Relaxed surfaces of LaLi3In2Pt2 (R-3m)

Miller indices refer to the conventional cell with roughly a = 4.6 Å, c = 26.3 Å. A slab's termination, or an adsorbate's site, needn't be the most stable one. Unless it was free, the lattice is the bulk crystal's, which may come from another functional.

A (01-18) slab (10 In, 5 La, 15 Li and 10 Pt atoms), relaxed in r2SCAN with the first 10 atoms held:
40
Lattice="4.5991 0 0 0 13.7802 0 0 0 26.9585" pbc="T T F"
Pt 2.3 11.346 11.526
Pt 0 3.866 12.895
In 2.3 2.514 13.344
Li 0 0.913 13.491
La 2.3 6.071 13.479
Li 0 11.229 13.468
Li 2.3 12.961 13.479
In 2.3 9.628 13.615
Pt 0 8.276 14.063
Pt 2.3 0.796 15.433
Li 0 3.421 8.072
Li 0 7.508 8.424
La 2.3 12.607 8.447
Li 2.3 5.219 8.5
In 2.3 2.167 8.611
In 2.3 9.305 8.809
Pt 0 0.778 9.021
Pt 0 10.706 9.067
Pt 2.3 6.968 10.238
In 0 5.48 10.557
Li 0 2.349 10.909
Li 2.3 3.996 10.997
Li 2.3 0.596 11.06
In 0 12.709 11.05
La 0 8.882 11.262
La 0 3.26 15.697
Li 2.3 11.546 15.898
In 0 13.213 15.909
Li 2.3 8.146 15.961
Li 0 9.793 16.05
In 0 6.662 16.402
Pt 2.3 5.174 16.721
Pt 0 1.437 17.891
Pt 0 11.365 17.937
In 2.3 2.837 18.149
In 2.3 9.975 18.348
Li 0 4.634 18.535
Li 2.3 6.923 18.459
La 2.3 13.315 18.512
Li 0 8.721 18.886

A (0001) slab (4 In, 2 La, 6 Li and 4 Pt atoms), relaxed in r2SCAN with the first 8 atoms held:
16
Lattice="4.5991 0 0 -2.2996 3.983 0 0 0 32.0873" pbc="T T F"
La 2.3 1.328 12.21
Pt 0 2.655 14.065
In 0 0 14.581
Li 2.3 1.328 15.488
Li 0 2.655 16.6
Li 0 0 17.712
In 2.3 1.328 18.619
Pt 0 2.655 19.134
Li 0 0 7.798
Li 2.3 1.328 9.074
In 0 2.655 9.785
Pt 0 0 10.252
La 0 0 20.953
Pt 2.3 1.328 22.881
In 0 2.655 23.147
Li 0 0 24.199

A (2 0 -2 11) slab (28 In, 14 La, 42 Li and 28 Pt atoms), relaxed in r2SCAN with the first 46 atoms held:
112
Lattice="9.1982 0 0 -2.2996 22.8389 0 0 0 26.3579" pbc="T T F"
Li 2.3 10.173 11.447
Li 6.899 10.173 11.447
In 2.3 22.714 11.378
In 6.899 22.714 11.378
Pt 0 12.116 11.558
Pt 4.599 12.116 11.558
Li 0 20.313 11.648
Li 4.599 20.313 11.648
Pt 2.3 5.671 11.738
Pt 6.899 5.671 11.738
Li 0 7.614 11.849
Li 4.599 7.614 11.849
In 2.3 17.912 11.918
In 6.899 17.912 11.918
La 0 15.24 12.413
La 4.599 15.24 12.413
In 2.3 12.568 12.909
In 6.899 12.568 12.909
Li 2.3 0.027 12.978
Li 6.899 0.027 12.978
Pt 0 1.97 13.089
Pt 4.599 1.97 13.089
Li 0 10.167 13.179
Li 4.599 10.167 13.179
Pt 0 18.364 13.269
Pt 4.599 18.364 13.269
In 2.3 7.766 13.449
In 6.899 7.766 13.449
Li 2.3 20.307 13.38
Li 6.899 20.307 13.38
La 0 5.094 13.945
La 4.599 5.094 13.945
In 2.3 2.422 14.44
In 6.899 2.422 14.44
Li 0 12.72 14.509
Li 4.599 12.72 14.509
Pt 2.3 14.662 14.62
Pt 6.899 14.662 14.62
Li 0 0.021 14.71
Li 4.599 0.021 14.71
Pt 0 8.218 14.8
Pt 4.599 8.218 14.8
Li 2.3 10.161 14.911
Li 6.899 10.161 14.911
In 0 20.459 14.98
In 4.599 20.459 14.98
Li 0 10.275 7.162
Li 4.601 10.35 7.167
Li 2.819 3.407 8.094
Li 6.407 3.531 8.13
La -0.005 0.435 8.23
Li 7.28 17.589 8.293
Li 4.471 0.089 8.409
Li 2.046 17.652 8.39
In 0.004 20.103 8.409
Pt 2.301 10.074 8.612
Pt 6.899 10.084 8.613
Pt 0.017 3.129 8.807
In 4.598 15.237 8.84
In 0 15.27 8.886
La 2.29 12.722 9.495
La 6.917 12.737 9.498
In 2.732 20.307 9.546
Pt 4.63 2.324 9.691
Li 2.305 7.565 9.8
Li 6.891 7.573 9.809
Li 6.664 20.369 9.809
In 0 9.88 9.922
In 4.601 9.895 9.923
Pt -0.081 22.32 9.898
Pt 4.684 22.294 9.926
Pt 6.867 15.868 10.134
Pt 2.315 15.811 10.16
Li 4.556 17.786 10.223
In -0.005 5.397 10.259
In 4.599 4.929 10.424
Li 0.001 17.795 10.363
La 2.087 2.613 11.034
La 7.138 2.59 11.023
La 2.512 17.721 15.324
La 6.659 17.744 15.335
In 0 15.405 15.934
Li 4.598 2.539 15.995
Li 0.043 2.548 16.135
In 4.604 14.936 16.099
Pt 2.284 4.522 16.198
Pt 6.93 4.466 16.223
In -0.002 10.438 16.435
In 4.599 10.453 16.436
Pt 6.814 20.878 16.432
Li 6.907 12.76 16.549
Pt 2.38 20.852 16.459
Li 4.833 22.804 16.549
Li 2.294 12.768 16.558
Pt -0.031 18.009 16.667
In 1.867 0.027 16.812
La 2.309 7.612 16.863
La 6.881 7.597 16.86
In 0.001 5.096 17.518
In 4.599 5.064 17.472
Pt 4.582 17.204 17.551
Pt 6.898 10.249 17.745
Pt 2.298 10.259 17.746
In 4.595 0.231 17.949
Li 0.128 20.245 17.949
Li 2.553 2.682 17.968
Li 6.517 2.745 18.065
La 4.604 19.898 18.128
Li 7.39 16.803 18.228
Li 1.78 16.926 18.263
Li -0.002 9.983 19.191
Li 4.599 10.059 19.196

A (0 1 -1 11) slab (24 In, 12 La, 36 Li and 24 Pt atoms), relaxed in r2SCAN with the first 38 atoms held:
96
Lattice="4.5991 0 0 0 34.0802 0 0 0 27.953" pbc="T T F"
Pt 0 12.279 11.804
Pt 2.3 29.319 11.804
Li 2.3 16.998 11.924
Li 0 34.039 11.924
Pt 2.3 4.678 12.045
Pt 0 21.718 12.045
Li 2.3 1.669 12.193
Li 0 18.709 12.193
In 0 3.274 12.286
In 2.3 20.314 12.286
La 0 6.772 12.95
La 2.3 23.812 12.95
In 0 10.269 13.614
In 2.3 27.309 13.614
Li 2.3 11.874 13.707
Li 0 28.914 13.707
Pt 2.3 8.865 13.856
Pt 0 25.905 13.856
Li 0 13.585 13.977
Li 2.3 30.625 13.977
Pt 0 1.264 14.097
Pt 2.3 18.304 14.097
Li 2.3 15.296 14.246
Li 0 32.336 14.246
In 0 16.901 14.339
In 2.3 33.941 14.339
La 2.3 3.358 15.003
La 0 20.398 15.003
In 2.3 6.855 15.667
In 0 23.895 15.667
Li 0 8.46 15.76
Li 2.3 25.501 15.76
Pt 0 5.452 15.908
Pt 2.3 22.492 15.908
Li 2.3 10.171 16.029
Li 0 27.211 16.029
Pt 0 14.891 16.149
Pt 2.3 31.931 16.149
Li 0 6.522 7.85
Li 2.3 8.823 8.152
Li 0 25.756 8.192
In 0 10.523 8.64
In 2.3 27.563 8.616
La 2.3 30.945 8.84
La 0 13.889 8.872
Pt 0 28.915 8.873
Pt 2.3 11.867 8.987
Li 2.3 18.526 9.286
Li 0 1.544 9.364
In 2.3 0.178 9.597
In 0 17.199 9.613
Pt 0 8.052 9.772
Pt 2.3 15.767 9.778
Pt 0 32.819 9.766
Li 2.3 3.359 9.911
Pt 2.3 25.159 9.929
In 2.3 6.604 10.013
Li 0 20.296 10.01
Li 2.3 22.247 10.132
Li 0 5.125 10.293
In 0 23.788 10.285
La 2.3 9.945 11.126
La 0 27.086 11.108
In 0 30.603 11.316
In 2.3 13.566 11.36
Li 0 15.237 11.732
Li 2.3 32.273 11.715
Li 0 11.937 16.238
Li 2.3 28.973 16.221
In 2.3 13.607 16.637
In 0 30.644 16.593
La 0 0.184 16.827
La 2.3 17.123 16.845
Li 2.3 5.005 17.66
In 2.3 20.422 17.668
Li 0 21.963 17.821
In 0 3.525 17.94
Li 2.3 23.914 17.943
Li 0 6.771 18.042
Pt 0 19.051 18.024
Pt 2.3 2.077 18.181
Pt 2.3 11.39 18.187
Pt 0 28.443 18.175
In 2.3 27.011 18.34
In 0 9.952 18.356
Li 2.3 8.586 18.589
Li 0 25.684 18.667
Pt 0 32.342 18.966
La 0 13.265 19.113
Pt 2.3 15.295 19.08
La 2.3 30.321 19.082
In 0 16.647 19.337
In 2.3 33.687 19.313
Li 0 1.306 19.801
Li 2.3 18.453 19.761
Li 2.3 3.607 20.103

A (12-35) slab (16 In, 8 La, 24 Li and 16 Pt atoms), relaxed in r2SCAN with the first 24 atoms held:
64
Lattice="9.1725 0 0 1.153 12.1134 0 0 0 27.0429" pbc="T T F"
Pt 5.859 7.3 11.411
La 8.019 9.714 11.439
Pt 9.026 0.014 11.466
In 4.981 4.764 11.752
Li 3.729 2.264 11.986
Li 3.433 11.896 12.162
Li 1.984 9.415 12.339
In 0.732 6.915 12.573
La 6.866 1.966 12.886
Pt 9.026 4.379 12.913
Pt 5.859 11.665 12.859
In 4.981 9.13 13.2
Li 3.729 6.63 13.433
Li 2.28 4.148 13.61
Li 0.831 1.667 13.787
In 9.905 11.28 14.02
Pt 4.706 3.917 14.306
La 6.866 6.331 14.334
Pt 9.026 8.745 14.361
In 3.828 1.382 14.647
Li 3.729 10.995 14.88
Li 2.28 8.514 15.057
Li 0.831 6.032 15.234
In 8.752 3.532 15.468
Li 5.33 10.896 7.804
Li 3.094 8.423 8.034
In 1.855 5.871 8.254
La 7.864 1.292 8.913
Pt 0.817 3.492 8.864
In 6.265 8.229 8.879
Pt 7.69 10.615 8.864
Li 4.864 5.584 8.987
Li 3.417 2.974 9.062
In 1.422 10.327 9.332
Li 1.909 0.519 9.444
Pt 1.051 7.734 10.019
Pt 5.842 2.854 10.138
In 4.842 0.309 10.152
La 8.04 5.247 10.21
Li 4.586 9.984 10.469
Li 3.405 7.405 10.762
Li 2.05 4.948 10.953
In 0.917 2.469 11.284
La 6.946 10.684 15.363
Pt 4.813 8.279 15.808
Pt 7.926 0.96 15.93
In 3.623 5.859 15.929
Li 2.495 3.325 16.253
Li 1.343 0.721 16.52
La 5.713 3.172 16.982
In 8.598 8.097 17.049
Li 10.022 10.57 16.953
Pt 7.809 5.486 17.058
Pt 3.905 0.509 17.274
In 3.826 10.134 17.578
Li 2.389 7.615 17.824
Pt 6.549 9.771 17.978
Li 8.835 2.246 18.14
Li 0.969 5.017 18.135
In 6.609 0.107 18.177
Pt 3.604 4.804 18.345
La 5.726 6.954 18.421
In 2.795 2.3 18.918
Li 5.342 11.547 19.625

A (0 1 -1 11) slab (12 In, 6 La, 18 Li and 12 Pt atoms), relaxed in r2SCAN with the first 20 atoms held:
48
Lattice="4.5991 0 0 2.2996 17.0401 0 0 0 27.8328" pbc="T T F"
Li 4.599 15.288 11.655
Pt 4.599 12.279 11.804
Li 2.3 16.998 11.924
Pt 2.3 4.678 12.045
Li 2.3 1.669 12.193
In 4.599 3.274 12.286
La 4.599 6.772 12.95
In 4.599 10.269 13.614
Li 2.3 11.874 13.707
Pt 2.3 8.865 13.856
Li 4.599 13.585 13.977
Pt 4.599 1.264 14.097
Li 2.3 15.296 14.246
In 4.599 16.901 14.339
La 2.3 3.358 15.003
In 2.3 6.855 15.667
Li 4.599 8.46 15.76
Pt 4.599 5.452 15.908
Li 2.3 10.171 16.029
Pt 4.599 14.891 16.149
Li 4.599 6.531 7.86
Li 2.3 8.834 8.155
In 4.599 10.536 8.647
La 4.599 13.898 8.858
Pt 2.3 11.887 8.992
Li 4.599 1.564 9.387
In 2.3 0.187 9.546
Pt 4.599 8.064 9.778
Pt 2.3 15.794 9.764
Li 2.3 3.374 9.898
In 2.3 6.614 10.017
Li 4.599 5.13 10.296
La 2.3 9.956 11.128
In 2.3 13.586 11.357
Li 4.599 11.941 16.236
In 2.3 13.612 16.636
La 4.599 0.079 16.846
In 4.599 3.381 17.662
Li 2.3 4.921 17.824
Li 4.599 6.872 17.944
Pt 2.3 2.011 18.021
Pt 2.3 11.4 18.187
In 4.599 9.962 18.346
Li 2.3 8.635 18.64
La 4.599 13.269 19.115
Pt 2.3 15.299 19.086
In 4.599 16.651 19.342
Li 4.599 1.419 19.761

A (12-35) slab (16 In, 8 La, 24 Li and 16 Pt atoms), relaxed in r2SCAN with the first 24 atoms held:
64
Lattice="9.1725 0 0 1.153 12.1134 0 0 0 26.9864" pbc="T T F"
Pt 4.706 3.917 11.588
La 6.866 6.331 11.616
Pt 9.026 8.745 11.643
In 3.828 1.382 11.929
Li 3.729 10.995 12.162
Li 2.28 8.514 12.339
Li 0.831 6.032 12.516
In 8.752 3.532 12.75
Pt 4.706 8.283 13.036
Pt 7.873 0.997 13.09
La 6.866 10.696 13.063
In 3.828 5.747 13.377
Li 2.576 3.247 13.61
Li 1.127 0.766 13.787
Li 10.004 10.398 13.964
In 8.752 7.898 14.197
Pt 3.553 0.535 14.483
La 5.713 2.948 14.511
Pt 7.873 5.362 14.538
In 3.828 10.113 14.824
Li 2.576 7.613 15.057
Li 1.127 5.131 15.234
Li 8.851 2.65 15.411
In 7.599 0.15 15.645
Li 7.622 1.163 6.899
Li 4.133 7.477 7.993
Li 1.919 5.008 8.234
In 0.697 2.459 8.426
Pt 8.694 0.12 8.932
In 5.181 4.763 9.025
Pt 6.48 7.212 9.041
Li 3.732 2.13 9.111
La 7.829 10.009 9.095
Li 3.332 11.703 9.24
In 9.408 6.926 9.506
Li 1.88 9.211 9.631
Pt 9.081 4.336 10.199
In 4.812 9.038 10.334
Pt 5.791 11.583 10.303
La 6.868 1.863 10.403
Li 3.505 6.55 10.644
Li 2.261 3.998 10.922
Li 0.908 1.582 11.132
In 10.081 11.22 11.402
La 5.814 7.294 15.549
Pt 3.645 4.909 16.015
In 2.466 2.482 16.117
Pt 7.918 9.688 16.135
Li 2.496 12.061 16.43
Li 1.341 9.465 16.687
La 5.734 11.92 17.139
Pt 6.678 2.094 17.245
In 7.525 4.69 17.222
Li 8.839 7.234 17.218
Pt 3.935 9.272 17.408
In 2.8 6.832 17.821
Li 1.32 4.311 17.982
Pt 5.494 6.34 18.126
Li 9.031 1.718 18.306
Li 8.829 10.992 18.322
In 6.488 8.846 18.408
Pt 2.506 1.435 18.541
La 4.635 3.557 18.614
In 2.882 11.031 19.106

A (01-15) slab (8 In, 4 La, 12 Li and 8 Pt atoms), relaxed in r2SCAN with the first 12 atoms held:
32
Lattice="4.5991 0 0 2.2996 11.0068 0 0 0 27.9599" pbc="T T F"
In 2.3 4.891 11.898
Pt 2.3 10.125 12.526
La 2.3 1.398 12.586
Pt 4.599 3.679 12.645
In 4.599 8.912 13.274
Li 2.3 7.388 13.786
Li 4.599 5.701 14.174
Li 2.3 4.013 14.562
In 4.599 2.489 15.075
Pt 4.599 7.722 15.703
Pt 2.3 1.277 15.822
La 2.3 10.003 15.763
Li 4.599 10.846 7.981
Li 2.3 8.597 8.194
In 4.599 7.156 8.647
Pt 2.3 6.073 9.504
La 4.599 3.711 9.586
Pt 2.3 1.666 9.722
In 4.599 0.2 9.957
Li 4.599 9.678 10.521
Li 2.3 8.078 11.028
Li 4.599 6.393 11.432
In 2.3 6.434 16.357
Li 4.599 4.997 16.902
Li 2.3 3.325 17.335
Li 4.599 1.745 18.007
In 2.3 0.231 18.358
Pt 2.3 9.85 18.609
La 4.599 7.777 18.673
Pt 2.3 5.393 18.813
In 4.599 4.401 19.708
Li 2.3 2.841 20.196

A (1 1 -2 12) slab (14 In, 7 La, 21 Li and 14 Pt atoms), relaxed in r2SCAN with the first 22 atoms held:
56
Lattice="7.9659 0 0 2.6553 12.7158 0 0 0 26.7755" pbc="T T F"
Pt 3.983 9.006 11.554
In 3.983 2.762 11.673
La 2.655 6.062 11.8
Li 7.966 12.42 11.8
In 9.294 9.363 11.927
Pt 1.328 3.118 12.046
Li 2.655 0.472 12.604
Li 6.638 9.989 12.583
Pt 7.966 7.343 13.142
In 7.966 1.098 13.26
La 6.638 4.399 13.388
Li 3.983 10.756 13.388
In 5.311 7.699 13.515
Pt 5.311 1.454 13.634
Li 2.655 8.325 14.171
Li 9.294 11.524 14.192
Pt 3.983 5.679 14.73
In 6.638 12.15 14.848
La 2.655 2.735 14.975
Li 7.966 9.093 14.975
In 1.328 6.036 15.103
Pt 3.983 12.507 15.221
Li 8.282 1.755 7.71
Li 6.075 12.251 8.001
Li 5.447 3.034 8.598
In 6.196 0.102 8.675
In 4.16 6.483 8.669
Pt 3.494 12.152 8.745
La 2.475 9.467 8.794
Pt 1.508 6.52 9.222
Li 2.695 3.995 9.367
In 7.933 4.381 9.976
Pt 7.956 10.64 9.969
Li 1.549 1.333 10.239
La 6.834 7.676 10.32
In 5.321 10.981 10.311
Pt 5.282 4.774 10.398
Li 6.721 2.092 10.961
Li 2.603 11.718 11.085
Li 5.363 9.795 15.69
Li 6.556 6.705 15.814
Pt 7.995 4.023 16.377
La 6.443 1.121 16.455
Li 3.761 7.464 16.536
In 2.644 10.532 16.465
In 5.343 4.416 16.8
Pt 7.976 10.873 16.807
Li 2.615 4.802 17.409
Pt 3.802 2.277 17.553
Pt 4.472 9.361 18.031
La 5.491 12.046 17.981
In 1.151 2.314 18.107
In 7.08 8.695 18.1
Li 7.829 5.763 18.178
Li 9.857 9.262 18.774
Li 4.994 7.043 19.066

A (1 2 -3 14) slab (18 In, 9 La, 27 Li and 18 Pt atoms), relaxed in r2SCAN with the first 27 atoms held:
72
Lattice="11.2445 0 0 0 12.1681 0 0 0 26.1137" pbc="T T F"
Li 7.703 7.822 11.241
Pt 9.44 0.869 11.346
In 8.724 10.43 11.416
In 3.377 4.346 11.636
Pt 2.66 1.738 11.705
Li 4.398 6.953 11.811
La 11.202 3.477 12.114
Li 5.58 9.561 12.114
Li 6.762 0 12.417
Pt 8.5 5.215 12.522
In 7.783 2.607 12.591
In 2.436 8.692 12.811
Pt 1.72 6.084 12.881
Li 3.458 11.299 12.986
Li 4.64 1.738 13.289
La 10.262 7.822 13.289
Li 5.821 4.346 13.592
Pt 7.559 9.561 13.697
In 6.843 6.953 13.767
In 1.496 0.869 13.987
Pt 0.779 10.43 14.056
Li 2.517 3.477 14.161
La 9.321 0 14.464
Li 3.699 6.084 14.464
Li 4.881 8.692 14.767
Pt 6.619 1.738 14.873
In 5.902 11.299 14.942
Li 4.171 10.725 8.034
In 6.209 3.441 8.242
Li 7.117 6.018 8.215
Pt 4.812 1.224 8.485
La 2.726 3.093 8.522
In 1.334 9.848 8.475
Li 8.309 8.71 8.765
Li 9.995 11.183 8.843
Pt 2.192 0.191 9.007
In 11.08 1.586 9.238
In 5.302 7.915 9.203
Pt 0.095 4.277 9.361
Pt 4.538 5.296 9.389
Li 7.293 0.71 9.594
Li 8.779 3.387 9.827
La 1.731 6.824 9.925
In 9.6 6.21 10.121
Pt 10.49 8.833 10.079
Pt 3.392 9.4 10.351
In 4.424 11.924 10.648
Li 5.211 2.483 10.723
Li 6.578 5.143 10.927
La 0.75 11.305 11.317
In 0.714 5.195 15.283
Li 1.699 7.838 15.319
Pt 11.137 2.602 15.387
La 8.406 4.48 15.436
Li 2.768 10.421 15.675
Li 3.931 0.794 15.998
Pt 5.659 6.117 16.037
Pt 10.163 6.975 16.234
In 5.09 3.456 16.3
In 10.968 9.562 16.469
Li 0.534 0.131 16.608
La 7.604 8.663 16.669
Li 1.923 2.752 16.835
Li 3.254 5.303 17.194
Pt 4.938 10.361 17.193
Pt 9.176 11.454 17.252
In 9.567 1.969 17.454
In 4.11 7.851 17.49
Li 10.684 4.671 17.721
La 6.612 0.459 17.774
Li 0.98 7.331 17.853
Li 2.748 10.222 18.512

A (11-23) slab (10 In, 5 La, 15 Li and 10 Pt atoms), relaxed in r2SCAN with the first 15 atoms held:
40
Lattice="7.9659 0 0 -1.3277 9.0759 0 0 0 26.5329" pbc="T T F"
La 6.638 7.911 11.439
Pt 5.311 0.629 11.909
In 2.655 1.128 12.039
Li 0 2.005 12.269
Li 5.311 3.081 12.551
Li 2.655 4.157 12.833
In 0 5.034 13.062
Pt 5.311 5.533 13.193
La 2.655 7.328 13.663
Pt 1.328 0.047 14.133
In 6.638 0.546 14.264
Li 3.983 1.423 14.494
Li 1.328 2.499 14.775
Li 6.638 3.575 15.057
In 3.983 4.452 15.287
Li 6.373 8.816 7.88
Li 5.87 4.245 8.097
Li 2.848 5.411 8.247
In 0.054 6.546 8.56
Pt 5.35 6.63 8.948
La 2.788 8.351 9.603
In 6.679 1.791 9.708
Pt 1.289 0.825 9.775
Li 3.981 2.534 10.011
Li 1.25 3.47 10.101
Li 6.704 4.743 10.634
In 3.972 5.337 10.813
Pt 1.344 5.997 10.877
Pt 1.341 4.964 15.432
La 6.61 6.873 15.487
Pt 3.891 8.705 16.379
In 2.53 0.018 16.648
Li -0.095 1.019 16.891
Li 2.429 2.96 17.212
Li 5.244 2.179 17.287
In -0.122 4.184 17.65
Pt 5.342 5.17 17.55
La 2.666 6.342 17.829
Pt -0.091 6.967 17.977
In 5.459 7.914 18.516
